Relaxed point defects in Mg2Al3InTe4Se4 (P2)

Each is one defect in a periodic cell, named by the atoms that it adds and removes. Nearby atoms may have rearranged, and its site needn't be the most stable one. Unless it was free, the lattice is the bulk crystal's, which may come from another functional.

Mg in place of one Te atom (Al12In4Mg9Se16Te15, charge +2), relaxed in r2SCAN+rVV10:
56
Lattice="0.1186 0 12.1702 0.0593 11.407 6.0851 -11.7978 0 5.8626" pbc="T T T"
Al -2.981 0.155 2.949
Te -1.275 1.702 4.278
Mg -5.894 0.124 5.937
In -2.879 3.325 5.956
In -9.31 3.064 6.416
Te -4.312 7.611 7.314
Se -7.156 4.523 7.387
Se -1.201 4.609 7.478
Te -4.401 1.752 7.644
Se -1.459 10.136 7.78
Mg -11.329 3.228 8.464
Mg -8.581 6.015 8.86
Al -2.829 0.168 8.98
Mg -2.863 5.953 9.017
Al -5.799 8.967 8.991
Te -7.114 1.753 10.21
Te -1.22 1.699 10.417
Se -4.274 10.177 10.436
Se -10.275 4.678 10.452
Se -4.473 4.573 10.554
Te -1.437 7.618 10.748
Te -7.301 7.656 10.676
Al -11.712 6.046 11.924
Mg -11.677 0.101 12
In -8.684 3.182 12.025
Al -5.761 6.005 12.013
Mg -5.731 0.048 12.068
In -2.908 3.149 12.081
Te -10.112 7.572 13.311
Te -4.169 7.61 13.358
Se -7.064 4.602 13.479
Se -1.245 4.675 13.552
Te -10.328 1.774 13.712
Se -7.272 10.033 13.673
Se -1.364 10.12 13.732
Te -4.49 1.775 13.888
Al -11.689 8.843 14.931
Al -8.717 0.201 15.097
Mg -8.721 5.853 15.087
Al -5.664 8.849 15.074
Mg -2.866 6.014 15.177
Al -8.337 11.136 15.429
Se -10.229 10.17 16.365
Se -4.167 10.168 16.456
Se -10.359 4.517 16.557
Se -4.442 4.612 16.634
Te -7.428 1.798 16.684
Te -7.242 7.591 16.712
Te -1.296 7.668 16.809
Mg -0.373 10.777 17.733
Al -11.621 6.002 17.873
Al -5.764 5.965 18.166
Te -10.051 7.531 19.301
Se -7.252 10.205 19.789
Al -11.551 8.871 20.909
Se -10.058 10.04 22.393

Mg in place of one Te atom (Al12In4Mg9Se16Te15, charge +4), loosely relaxed in r2SCAN+rVV10:
56
Lattice="0.1186 0 12.1702 0.0593 11.407 6.0851 -11.7978 0 5.8626" pbc="T T T"
Al -3.033 0.131 2.919
Mg -0.115 3.593 3.168
Te -1.393 1.589 4.424
In -2.952 3.299 6.061
Al 0.035 6.062 6.111
Te -4.259 7.636 7.343
Se -7.105 4.566 7.429
Se -1.205 4.578 7.516
Te -4.455 1.723 7.739
Se -1.476 10.151 7.763
Mg -8.647 6.07 8.886
Al -2.828 0.129 9.008
Mg -2.865 5.925 9.04
Al -5.816 8.937 8.995
Al 0.074 8.876 9.083
Te -7.131 1.718 10.226
Te -1.204 1.708 10.378
Se -4.262 10.119 10.423
Se -4.519 4.561 10.526
Se -10.229 4.714 10.538
Te -7.314 7.642 10.686
Te -1.44 7.595 10.752
In -2.956 3.087 11.995
Al -5.768 5.99 12.012
Mg -11.647 0.049 12.082
Mg -5.704 0.024 12.072
In -8.641 3.113 12.082
Mg -5.729 11.375 12.154
Te -10.173 7.68 13.248
Te -4.178 7.615 13.331
Se -7.068 4.607 13.508
Se -1.28 4.675 13.476
Se -7.303 9.974 13.707
Se -1.395 10.082 13.739
Te -10.341 1.786 13.764
Te -4.491 1.796 13.87
Mg -8.722 6.026 14.919
Al -8.766 0.09 14.988
Mg -2.945 5.997 15.142
Al -5.648 8.829 15.084
Al -8.316 11.046 15.515
Se -10.374 4.584 16.449
Se -10.259 10.151 16.402
Te -7.162 1.537 16.482
Se -4.15 10.121 16.483
Se -4.47 4.575 16.662
Te -7.239 7.572 16.725
Te -1.345 7.59 16.788
In -8.383 3.589 17.695
Mg -0.321 10.857 17.772
Al -11.6 6.062 17.913
Al -5.666 6.044 18.162
Te -10.04 7.572 19.307
Se -7.25 10.126 19.728
Al -11.603 8.847 20.94
Se -10.067 10.011 22.395

Mg in place of one Te atom (Al12In4Mg9Se16Te15, charge -2), relaxed in r2SCAN+rVV10:
56
Lattice="0.1186 0 12.1702 0.0593 11.407 6.0851 -11.7978 0 5.8626" pbc="T T T"
Al -2.896 0.056 2.917
Te -1.291 1.561 4.392
Mg -6.013 0.116 5.904
In -2.896 3.246 5.99
Mg -11.603 0.458 6.098
In -9.351 3.168 6.375
Se -6.996 4.607 7.301
Te -4.232 7.693 7.341
Se -1.226 4.576 7.498
Te -4.498 1.718 7.637
Se -1.409 10.113 7.645
Mg -11.213 2.412 8.199
Al -9.124 0.469 8.792
Mg -8.671 5.788 8.791
Al -2.89 0.157 9.003
Mg -2.851 5.956 9.042
Al -5.824 8.918 9.015
Te -7.1 1.636 10.332
Te -1.277 1.694 10.317
Se -10.353 4.499 10.412
Se -4.324 10.179 10.425
Se -4.44 4.605 10.615
Te -7.369 7.539 10.605
Te -1.452 7.635 10.755
Al -11.688 5.947 11.892
In -8.66 3.131 11.971
Al -5.805 5.994 12.033
Mg -5.773 0.031 12.092
In -2.804 3.145 12.073
Te -10.162 7.57 13.273
Te -4.305 7.63 13.42
Se -7.116 4.608 13.5
Te -10.339 1.678 13.64
Se -1.143 4.591 13.574
Se -7.411 10.259 13.679
Se -1.383 10.084 13.809
Te -4.389 1.718 13.868
Al -11.691 8.918 14.953
Al -5.864 9.038 15.028
Al -8.76 0.183 15.13
Mg -8.731 5.959 15.058
Mg -2.778 5.991 15.077
Se -10.099 10.033 16.339
Se -10.411 4.661 16.445
Se -4.228 10.137 16.445
Te -7.448 1.851 16.61
Se -4.345 4.636 16.609
Te -7.242 7.623 16.733
Te -1.339 7.555 16.854
Al -11.625 6.029 17.921
Mg -11.538 11.253 18.043
Al -5.646 6.048 18.116
Te -10.116 7.577 19.447
Se -7.265 10.175 19.843
Al -11.609 8.945 21.12
Se -10.153 10.209 22.542

Mg in place of one Te atom (Al12In4Mg9Se16Te15, charge -4), loosely relaxed in r2SCAN+rVV10:
56
Lattice="0.1186 0 12.1702 0.0593 11.407 6.0851 -11.7978 0 5.8626" pbc="T T T"
Al -2.933 0.285 2.854
Te -1.288 1.752 4.315
Mg -5.697 0.06 5.946
In -2.843 3.278 6.038
Al -0.036 5.953 5.965
Se -7.224 4.584 7.31
Te -10.392 1.623 7.528
Te -4.447 7.61 7.548
Se -1.368 4.742 7.582
Se -1.459 10.101 7.733
Te -4.34 1.687 7.771
Al -8.822 0.037 8.895
Al -2.684 0.037 9.02
Al -0.014 8.85 9.17
Al -6.112 8.938 9.284
Mg -3.267 5.753 9.375
Mg -8.156 5.554 9.703
Te -7.252 1.494 10.218
Se -10.673 4.653 10.304
Se -4.204 10.251 10.314
Te -1.118 1.466 10.43
Se -5.602 4.993 10.37
Te -1.431 7.474 10.845
Mg -7.931 8.345 11.42
In -2.755 3.715 11.506
Mg -11.615 0.133 11.938
Mg -11.665 11.258 11.926
Mg -5.686 0.081 11.981
In -8.481 3.613 11.982
Al -6.673 5.992 12.292
Te -4.447 7.534 13.243
Te -10.265 7.498 13.378
Te -4.192 1.864 13.486
Se -7.293 10.076 13.516
Te -10.168 1.791 13.593
Se -1.188 4.584 13.7
Se -1.232 10.029 13.705
Se -6.897 4.594 14.252
Al -8.642 0.183 14.912
Mg -2.85 6.027 15.027
Al -5.73 8.864 15.007
Mg -8.734 5.949 15.221
Se -10.201 10.056 16.348
Te -7.049 1.658 16.391
Se -4.183 10.089 16.376
Se -10.435 4.604 16.641
Se -4.366 4.683 16.72
Te -1.398 7.714 16.832
Te -7.273 7.752 16.8
In -8.706 3.186 17.996
Al -11.615 5.989 18.243
Al -5.74 6.061 18.163
Te -9.9 7.44 19.603
Se -7.181 10.206 19.684
Al -11.509 8.833 21.037
Se -9.879 10.04 22.459

Mg in place of one Te atom (Al12In4Mg9Se16Te15, charge +3, atomic moments summing to 0.4 μB), relaxed in r2SCAN+rVV10:
56
Lattice="0.1186 0 12.1702 0.0593 11.407 6.0851 -11.7978 0 5.8626" pbc="T T T"
Al -2.984 0.151 2.939
Te -1.273 1.693 4.283
Mg -5.851 0.067 5.99
In -2.88 3.313 5.968
Te -4.304 7.603 7.327
Se -7.141 4.565 7.451
Se -1.195 4.598 7.479
Te -4.409 1.754 7.663
Se -1.477 10.12 7.779
Mg -11.429 3.35 8.574
Mg -8.602 6.087 8.9
Al -2.832 0.163 8.985
Mg -2.858 5.934 9.024
Al -5.795 8.965 9.001
Te -7.119 1.74 10.193
Te -1.212 1.677 10.425
Se -4.26 10.169 10.437
Se -4.484 4.564 10.547
Se -10.243 4.693 10.465
Te -1.455 7.626 10.746
Te -7.291 7.677 10.708
Al -11.725 6.051 11.932
Mg -11.677 0.094 12.013
In -8.66 3.152 12.042
Al -5.753 5.998 12.017
Mg -5.728 0.043 12.066
In -2.931 3.117 12.058
Te -10.123 7.588 13.3
Te -4.159 7.6 13.36
Se -7.055 4.594 13.488
Se -1.254 4.674 13.526
Te -10.34 1.784 13.728
Se -7.277 10.003 13.685
Se -1.377 10.116 13.727
Te -4.5 1.774 13.895
Al -11.698 8.846 14.933
Mg -8.703 5.892 15.04
Al -8.751 0.159 15.06
Al -5.649 8.837 15.078
Mg -2.894 5.995 15.186
Al -8.323 11.087 15.464
Se -10.242 10.159 16.375
Se -10.41 4.556 16.514
Se -4.161 10.159 16.465
Te -7.372 1.718 16.649
Se -4.463 4.585 16.645
Te -7.244 7.589 16.717
Te -1.308 7.654 16.801
Mg -0.434 10.71 17.705
Al -11.644 6.047 17.892
Al -5.742 5.989 18.152
In -8.965 3.286 18.329
Te -10.048 7.548 19.295
Se -7.248 10.184 19.781
Al -11.566 8.87 20.905
Se -10.071 10.026 22.397

Mg in place of one Te atom (Al12In4Mg9Se16Te15, charge -1, atomic moments summing to 0.3 μB), relaxed in r2SCAN+rVV10:
56
Lattice="0.1186 0 12.1702 0.0593 11.407 6.0851 -11.7978 0 5.8626" pbc="T T T"
Al -2.933 0.075 2.888
Te -1.278 1.579 4.329
Mg -5.975 0.131 5.939
In -2.872 3.239 5.975
Mg -11.476 0.326 6.215
Se -7.016 4.613 7.331
Te -4.256 7.668 7.342
Se -1.213 4.565 7.489
Te -4.42 1.715 7.68
Se -1.388 10.139 7.655
Mg -11.113 2.601 8.288
Al -9.231 0.255 8.694
Mg -8.65 5.869 8.82
Mg -2.87 5.923 9.028
Al -5.832 8.945 8.999
Al -2.823 0.156 9.069
Al 0.069 8.868 9.109
Te -7.285 1.62 10.173
Se -10.352 4.527 10.385
Se -4.317 10.19 10.415
Te -1.195 1.647 10.466
Se -4.463 4.568 10.594
Te -7.355 7.574 10.623
Te -1.494 7.604 10.769
Al -11.713 5.956 11.878
Mg -5.859 0.081 11.995
In -8.681 3.13 11.96
Al -5.793 5.994 12.016
In -2.828 3.15 12.081
Te -10.184 7.564 13.272
Te -4.285 7.617 13.415
Se -7.114 4.593 13.466
Se -1.146 4.585 13.584
Se -7.394 10.197 13.65
Te -10.352 1.704 13.664
Te -4.448 1.717 13.833
Se -1.364 10.097 13.825
Mg -8.716 5.955 15.031
Al -5.836 9.013 15.031
Al -8.749 0.202 15.127
Mg -2.784 5.98 15.092
Se -10.132 9.985 16.363
Se -10.395 4.675 16.466
Se -4.238 10.156 16.458
Te -7.427 1.857 16.626
Se -4.355 4.614 16.618
Te -7.247 7.615 16.725
Te -1.352 7.569 16.85
Al -11.638 6.038 17.937
Mg -11.552 11.296 18.043
Al -5.662 6.037 18.102
In -9.161 3.277 18.501
Te -10.122 7.59 19.446
Se -7.273 10.204 19.821
Al -11.598 8.954 21.135
Se -10.112 10.207 22.558

Mg in place of one Te atom (Al12In4Mg9Se16Te15, charge -3, atomic moments summing to 0.3 μB), relaxed in r2SCAN+rVV10:
56
Lattice="0.1186 0 12.1702 0.0593 11.407 6.0851 -11.7978 0 5.8626" pbc="T T T"
Al -2.933 0.254 2.857
Te -1.26 1.73 4.329
In -2.838 3.234 6.041
Se -7.164 4.562 7.283
Te -4.435 7.61 7.469
Te -10.377 1.667 7.575
Se -1.336 4.684 7.593
Te -4.361 1.602 7.711
Se -1.43 10.105 7.726
Al -8.821 0.125 8.996
Al -2.727 0.004 9.063
Al -6.27 8.834 9.174
Al -0.008 8.899 9.216
Mg -3.338 5.792 9.375
Mg -7.935 6.16 9.361
Se -4.284 10.19 10.2
Te -7.2 1.716 10.272
Se -5.692 5.128 10.388
Te -1.178 1.449 10.479
Se -10.144 4.766 10.559
Te -1.465 7.481 10.821
Mg -7.994 8.482 11.407
In -2.801 3.718 11.503
Mg -5.695 11.371 11.939
Mg -11.718 0.049 11.975
Mg -5.67 0.152 12.045
Al -11.706 5.931 11.962
Mg -11.636 11.297 11.965
In -8.694 3.227 12.092
Al -6.554 6.352 12.246
Te -4.333 7.503 13.399
Te -10.24 7.568 13.445
Te -4.177 1.908 13.535
Te -10.361 1.735 13.735
Se -1.142 4.522 13.657
Se -7.3 10.155 13.66
Se -7.164 4.502 13.772
Se -1.272 9.965 13.782
Al -8.636 0.153 14.936
Mg -2.75 5.918 15.072
Al -5.731 8.86 15.06
Mg -8.795 5.868 15.152
Te -7.055 1.696 16.342
Se -10.171 10.089 16.425
Se -4.216 10.091 16.464
Se -10.449 4.55 16.611
Se -4.348 4.598 16.667
Te -7.272 7.587 16.732
Te -1.298 7.567 16.864
In -8.696 3.196 18.007
Al -5.677 5.997 18.119
Al -11.646 5.976 18.178
Te -9.931 7.413 19.528
Se -7.27 10.231 19.574
Al -11.491 8.769 21.046
Se -9.896 10.038 22.46

Mg in place of one Te atom (Al12In4Mg9Se16Te15, charge -5, atomic moments summing to 0.3 μB), relaxed in r2SCAN+rVV10:
56
Lattice="0.1186 0 12.1702 0.0593 11.407 6.0851 -11.7978 0 5.8626" pbc="T T T"
Al -2.918 0.265 2.865
Te -1.273 1.746 4.321
In -2.845 3.244 6.047
Al -0.05 5.931 5.961
Se -7.212 4.589 7.332
Te -10.373 1.614 7.526
Te -4.463 7.604 7.532
Se -1.392 4.733 7.589
Te -4.368 1.627 7.725
Se -1.43 10.106 7.716
Al -8.802 0.05 8.931
Al -2.707 0.025 9.03
Al -0.005 8.842 9.157
Al -6.205 8.819 9.313
Mg -3.309 5.756 9.357
Mg -8.156 5.844 9.659
Te -7.259 1.539 10.258
Se -10.736 4.661 10.26
Se -4.215 10.21 10.26
Te -1.128 1.457 10.42
Se -5.591 5.043 10.442
Te -1.467 7.465 10.793
Mg -7.98 8.284 11.416
In -2.783 3.724 11.486
In -8.485 3.76 11.919
Mg -11.645 11.261 11.904
Mg -11.608 0.125 11.958
Mg -5.716 0.102 12.024
Mg -5.673 11.356 11.983
Al -6.578 6.132 12.378
Te -10.266 7.46 13.387
Te -4.313 7.56 13.358
Te -4.165 1.86 13.496
Te -10.138 1.802 13.56
Se -7.316 10.059 13.561
Se -1.188 4.572 13.67
Se -1.241 10.029 13.717
Se -6.851 4.579 14.237
Al -8.648 0.182 14.897
Al -5.722 8.868 15.03
Mg -2.774 6.012 15.09
Mg -8.703 5.912 15.197
Te -7.046 1.641 16.388
Se -10.204 10.053 16.352
Se -4.205 10.111 16.421
Se -10.416 4.592 16.633
Se -4.35 4.653 16.715
Te -7.265 7.717 16.795
Te -1.388 7.745 16.869
In -8.68 3.191 18.011
Al -11.654 5.994 18.192
Al -5.73 6.031 18.157
Te -9.964 7.453 19.518
Se -7.194 10.179 19.693
Al -11.509 8.821 21.03
Se -9.878 10.035 22.445

Al in place of one Se atom (Al13In4Mg8Se15Te16, charge +1), relaxed in r2SCAN+rVV10:
56
Lattice="0.1186 0 12.1702 0.0593 11.407 6.0851 -11.7978 0 5.8626" pbc="T T T"
Al -2.935 0.093 2.91
Al -0.021 3.929 3.634
Te -1.412 1.678 4.466
Al -0.186 5.775 5.778
Mg -5.891 0.008 5.994
In -3.079 3.25 6.114
Te -4.304 7.634 7.401
Se -1.314 4.54 7.503
Se -7.037 4.589 7.462
Se -1.388 10.159 7.672
Te -4.527 1.657 7.796
Te -10.374 1.945 7.802
Al -2.81 0.138 9.07
Al -8.734 0.152 9.084
Mg -2.85 5.952 9.099
Al -5.848 8.936 9.055
Mg -8.586 5.657 9.257
Te -7.145 1.643 10.404
Te -1.207 1.811 10.367
Se -4.242 10.137 10.432
Se -4.473 4.647 10.65
Te -7.336 7.628 10.748
Te -1.348 7.59 10.809
In -8.788 3.695 11.562
Mg -11.545 0.062 12.013
In -2.901 3.147 12.082
Al -5.786 6.031 12.153
Te -10.291 7.324 13.146
Te -4.25 7.723 13.432
Te -10.196 1.931 13.506
Se -7.049 4.54 13.506
Se -1.253 4.672 13.7
Se -7.421 10.12 13.685
Se -1.292 10.151 13.8
Te -4.428 1.727 13.869
Al -11.665 8.807 14.874
Al -8.748 0.289 14.962
Mg -8.686 5.899 14.966
Al -5.812 8.981 15.112
Mg -2.924 6.121 15.219
Se -10.18 10.07 16.327
Te -7.133 1.738 16.445
Se -4.193 10.139 16.503
Se -10.32 4.618 16.638
Se -4.465 4.641 16.674
Te -7.334 7.617 16.755
Te -1.452 7.736 16.91
Mg -11.66 0.213 18.061
In -8.617 3.328 18.129
Al -11.563 6.046 18.094
Al -5.739 6.074 18.15
Mg -5.729 11.398 18.195
Te -10.056 7.362 19.765
Se -7.283 10.14 19.826
Al -11.603 8.983 21.17
Se -10.064 10.299 22.5

Al in place of one Se atom (Al13In4Mg8Se15Te16, charge +3), relaxed in r2SCAN+rVV10:
56
Lattice="0.1186 0 12.1702 0.0593 11.407 6.0851 -11.7978 0 5.8626" pbc="T T T"
Al -2.928 0.101 2.903
Al 0.021 3.857 3.584
Te -1.399 1.679 4.461
Al -0.119 5.767 5.794
Mg -5.869 0.024 5.981
In -3.073 3.26 6.099
Se -7.001 4.596 7.383
Te -4.319 7.62 7.387
Se -1.282 4.509 7.479
Se -1.429 10.146 7.653
Te -4.555 1.688 7.772
Te -10.381 1.946 7.777
Mg -8.195 6.507 8.467
Mg -2.847 5.923 9.047
Al -8.8 0.165 9.061
Al -2.88 0.174 9.094
Al -5.784 8.965 9.093
Te -7.105 1.757 10.313
Te -1.261 1.804 10.403
Se -4.198 10.154 10.456
Se -4.473 4.608 10.631
Te -1.425 7.596 10.762
Te -7.36 7.668 10.765
In -2.902 3.165 12.129
Al -5.752 6.044 12.059
Mg 0.096 0.203 12.219
In -8.214 2.832 12.539
Te -10.271 7.352 13.139
Te -4.277 7.742 13.387
Se -6.953 4.71 13.689
Se -1.235 4.69 13.729
Se -7.429 10.185 13.686
Te -10.364 1.714 13.766
Se -1.388 10.177 13.841
Te -4.452 1.716 13.871
Al -11.705 8.801 14.845
Mg -8.804 5.991 15.049
Al -5.836 8.993 15.081
Al -8.782 0.1 15.166
Mg -2.953 6.131 15.173
Al 0.097 8.997 15.332
Se -10.188 10.061 16.301
Te -7.17 1.719 16.439
Se -4.221 10.117 16.492
Se -10.376 4.609 16.626
Se -4.445 4.588 16.601
Te -7.32 7.639 16.759
Te -1.465 7.65 16.915
Al -11.643 6.062 18.035
Al -5.677 6.052 18.043
In -8.649 3.347 18.102
Mg -11.563 11.346 18.066
Mg -5.7 11.363 18.173
Te -10.215 7.688 19.473
Se -7.27 10.132 19.87
Se -10.126 10.146 22.634

Al in place of one Se atom (Al13In4Mg8Se15Te16, charge +5), loosely relaxed in r2SCAN+rVV10:
56
Lattice="0.1186 0 12.1702 0.0593 11.407 6.0851 -11.7978 0 5.8626" pbc="T T T"
Al -0.365 2.853 2.517
Al -3.027 0.089 2.94
Te -1.438 1.691 4.514
Mg -5.837 0.063 6.03
In -3.036 3.439 6.166
Al -0.404 6.484 6.557
Te -10.173 1.632 7.406
Se -7.001 4.594 7.391
Te -4.313 7.65 7.416
Se -1.252 4.615 7.673
Te -4.462 1.739 7.767
Se -1.426 10.183 7.775
Mg -8.097 6.609 8.413
Al -2.836 0.155 9.06
Al -5.794 8.98 9.142
Al -8.683 0.107 9.154
Mg -2.942 5.995 9.182
Te -7.068 1.803 10.305
Te -1.216 1.769 10.366
Se -4.202 10.133 10.525
Se -4.592 4.607 10.586
Te -1.426 7.634 10.836
Te -7.364 7.665 10.797
In -3.044 3.052 11.936
Mg -11.542 0.023 12.115
Al -5.758 6.057 12.101
In -8.159 2.843 12.561
Te -10.174 7.734 13.331
Te -4.2 7.694 13.41
Se -1.307 4.621 13.544
Se -6.949 4.741 13.736
Se -7.342 10.167 13.738
Te -10.318 1.803 13.839
Se -1.377 10.152 13.786
Te -4.48 1.729 13.86
Al -8.756 0.097 15.15
Mg -8.756 6.059 15.072
Al -11.685 8.998 15.079
Al -5.737 8.962 15.11
Mg -2.963 6.011 15.186
Te -7.102 1.68 16.41
Se -10.368 4.595 16.515
Se -4.162 10.139 16.503
Se -10.11 10.162 16.486
Se -4.469 4.567 16.632
Te -1.449 7.636 16.815
Te -7.269 7.672 16.79
In -8.529 3.459 17.929
Al -11.568 6.066 17.938
Al -5.663 6.07 18.077
Mg 0.076 11.366 18.138
Mg -5.707 11.333 18.159
Te -10.178 7.639 19.414
Se -7.265 10.102 19.868
Al -11.647 8.971 21.092
Se -10.081 10.054 22.548

Al in place of one Se atom (Al13In4Mg8Se15Te16, charge -1), loosely relaxed in r2SCAN+rVV10:
56
Lattice="0.1186 0 12.1702 0.0593 11.407 6.0851 -11.7978 0 5.8626" pbc="T T T"
Al -2.88 0.161 3.027
Te -1.271 1.716 4.425
Mg -5.861 0.036 5.992
Al -0.195 5.84 5.997
In -2.952 3.191 6.07
Se -7.003 4.601 7.305
Te -4.303 7.628 7.371
Se -1.411 4.563 7.644
Te -10.331 1.824 7.716
Se -1.438 10.179 7.714
Te -4.535 1.708 7.777
Mg -8.684 6.013 8.605
Al -8.728 0.136 8.974
Al -2.875 0.173 9.108
Mg -2.979 5.94 9.138
Al -5.822 8.899 9.078
Al -10.514 4.733 10.089
Te -7.177 1.602 10.415
Te -1.248 1.767 10.435
Se -4.247 10.134 10.451
Te -7.384 7.505 10.635
Se -4.516 4.563 10.684
Te -1.439 7.608 10.762
In -8.968 3.363 11.796
Mg -5.789 0.004 12.13
Al -5.882 5.934 12.122
In -2.812 3.246 12.179
Te -10.298 7.436 13.241
Te -4.3 7.596 13.407
Se -7.159 4.486 13.511
Se -7.374 10.085 13.625
Te -10.285 1.671 13.707
Se -1.133 4.669 13.661
Te -4.385 1.712 13.87
Se -1.413 10.157 13.851
Al -11.701 8.866 14.911
Mg -8.742 5.906 14.964
Al -8.759 0.132 15.089
Mg -2.752 6.067 15.146
Al -5.794 8.956 15.061
Al 0.127 8.964 15.297
Se -10.165 10.104 16.295
Te -7.117 1.702 16.401
Se -4.253 10.139 16.494
Se -10.327 4.649 16.634
Se -4.333 4.613 16.61
Te -7.292 7.588 16.703
Te -1.497 7.754 16.927
Al -5.647 6.036 18.023
Mg -11.636 0.157 18.094
In -8.653 3.255 18.089
Al -11.641 6.093 18.05
Mg -11.582 11.385 18.093
Te -10.156 7.835 19.335
Se -7.245 10.11 19.862
Se -10.092 10.142 22.576

Al in place of one Se atom (Al13In4Mg8Se15Te16, charge -3), relaxed in r2SCAN+rVV10:
56
Lattice="0.1186 0 12.1702 0.0593 11.407 6.0851 -11.7978 0 5.8626" pbc="T T T"
Al -2.916 0.214 3.002
Te -1.256 1.679 4.437
Mg -5.861 0.021 5.954
Al -0.141 6.002 6.023
In -2.855 3.198 6.11
Se -7.039 4.592 7.332
Te -4.321 7.644 7.361
Te -10.325 1.612 7.604
Te -4.488 1.663 7.726
Se -1.398 4.681 7.66
Se -1.427 10.126 7.832
Mg -8.595 6.082 8.781
Al -8.722 0.032 8.948
Al -5.81 8.999 9.034
Al -2.855 0.116 9.101
Mg -3.083 5.917 9.199
Al 0.077 8.842 9.22
Al -10.716 4.957 9.937
Te -7.22 1.587 10.323
Se -4.846 4.523 10.398
Se -4.218 10.14 10.448
Te -1.409 1.685 10.515
Te -7.373 7.734 10.655
Te -1.404 7.448 10.903
In -9.289 3.238 11.431
Al -5.991 5.888 11.946
Mg -5.712 0.136 12.1
Mg 0.043 0.042 12.153
In -2.691 3.848 12.171
Se -7.456 4.488 13.205
Te -4.319 7.375 13.427
Te -10.299 7.523 13.362
Se -7.336 10.013 13.604
Te -10.311 1.725 13.717
Te -4.248 1.782 13.751
Se -1.424 10.09 13.798
Se -0.527 4.65 14.356
Mg -8.818 5.782 14.947
Al -8.744 0.183 15.045
Al -5.779 8.84 15.024
Mg -2.602 5.984 15.198
Te -7.067 1.736 16.361
Se -10.138 10.092 16.396
Se -4.318 10.109 16.443
Se -10.364 4.593 16.73
Se -4.266 4.609 16.659
Te -7.295 7.467 16.653
Te -1.489 7.874 16.93
In -8.648 3.189 18.115
Al -5.644 5.993 18.055
Mg -11.595 11.403 18.143
Al -11.566 5.986 18.313
Te -10.041 7.86 19.346
Se -7.211 10.203 19.788
Al -11.628 8.969 21.109
Se -10.074 10.168 22.523

Al in place of one Se atom (Al13In4Mg8Se15Te16, charge +2, atomic moments summing to 0.5 μB), loosely relaxed in r2SCAN+rVV10:
56
Lattice="0.1186 0 12.1702 0.0593 11.407 6.0851 -11.7978 0 5.8626" pbc="T T T"
Al -2.927 0.103 2.885
Te -1.38 1.601 4.5
Te -1.339 7.405 4.793
Mg -5.874 0.03 6.017
In -3.017 3.224 6.137
Se -7.002 4.607 7.404
Te -4.268 7.602 7.388
Se -1.216 4.46 7.523
Te -10.397 1.875 7.683
Se -1.427 10.12 7.654
Te -4.559 1.701 7.823
Mg -8.059 6.692 8.321
Al -8.795 0.202 9.083
Al -2.898 0.163 9.149
Mg -2.812 5.897 9.054
Al -5.727 8.981 9.096
Al -11.748 3.697 9.346
Te -1.257 1.815 10.394
Te -7.387 1.914 10.409
Se -4.172 10.17 10.479
Se -4.474 4.644 10.642
Te -7.326 7.69 10.74
Te -1.423 7.583 10.776
Al -11.565 5.561 11.78
In -9.161 3.564 11.951
Mg -5.926 0.177 12.078
In -2.928 3.151 12.107
Al -5.831 5.997 12.112
Mg 0.068 0.153 12.163
Te -10.187 7.401 13.244
Se -7.167 4.545 13.474
Te -4.314 7.67 13.466
Te -10.357 1.674 13.717
Se -1.221 4.655 13.684
Se -7.404 10.183 13.747
Te -4.457 1.755 13.906
Se -1.439 10.087 13.934
Al -11.689 8.814 14.887
Mg -8.673 5.946 15.043
Al -8.751 0.156 15.093
Mg -2.874 6.089 15.203
Al -5.81 9.012 15.153
Al 0.137 8.952 15.371
Se -10.186 10.08 16.316
Te -7.138 1.718 16.449
Se -10.335 4.617 16.609
Se -4.388 4.557 16.625
Se -4.283 10.2 16.603
Te -7.276 7.599 16.799
Al -11.617 6.047 18.023
In -8.628 3.345 18.096
Al -5.624 6.011 18.061
Mg -11.563 11.255 18.17
Te -10.21 7.719 19.434
Se -7.223 10.129 19.868
Se -10.084 10.175 22.598

Al in place of one Se atom (Al13In4Mg8Se15Te16, charge +4, atomic moments summing to 0.4 μB), loosely relaxed in r2SCAN+rVV10:
56
Lattice="0.1186 0 12.1702 0.0593 11.407 6.0851 -11.7978 0 5.8626" pbc="T T T"
Al -0.804 2.376 2.059
Al -2.967 0.154 3.008
Te -1.376 1.7 4.552
Mg -5.833 0.062 6.021
In -2.998 3.397 6.149
Al -0.417 6.497 6.576
Se -6.977 4.592 7.396
Te -4.31 7.689 7.403
Te -10.127 1.636 7.457
Se -1.284 4.643 7.7
Te -4.46 1.735 7.771
Se -1.395 10.203 7.815
Mg -8.157 6.53 8.458
Al -8.677 0.118 9.131
Al -2.836 0.153 9.071
Al -5.811 9.007 9.114
Mg -2.967 6.036 9.191
Te -7.055 1.806 10.311
Te -1.229 1.766 10.377
Se -4.219 10.142 10.501
Se -4.61 4.626 10.574
Te -1.402 7.642 10.835
Te -7.37 7.684 10.78
In -3.004 3.142 11.965
Mg -11.565 0.028 12.103
Mg 0.077 0.023 12.112
Al -5.766 6.073 12.093
In -8.197 2.846 12.533
Te -10.164 7.725 13.343
Te -4.197 7.677 13.43
Se -1.298 4.657 13.531
Se -6.975 4.743 13.707
Se -7.314 10.157 13.748
Te -10.337 1.811 13.842
Se -1.372 10.145 13.803
Te -4.448 1.76 13.873
Al -8.75 0.126 15.148
Mg -8.759 6.042 15.093
Al -11.653 9.012 15.099
Al -5.724 8.958 15.123
Mg -2.913 5.976 15.171
Te -7.078 1.702 16.394
Se -10.348 4.587 16.549
Se -4.162 10.146 16.521
Se -10.073 10.165 16.508
Se -4.443 4.578 16.65
Te -1.444 7.642 16.815
Te -7.261 7.662 16.793
In -8.534 3.411 17.977
Al -11.59 6.041 17.967
Al -5.646 6.074 18.087
Mg -5.672 11.386 18.179
Te -10.173 7.641 19.411
Se -7.27 10.145 19.841
Al -11.633 8.974 21.101
Se -10.082 10.085 22.545
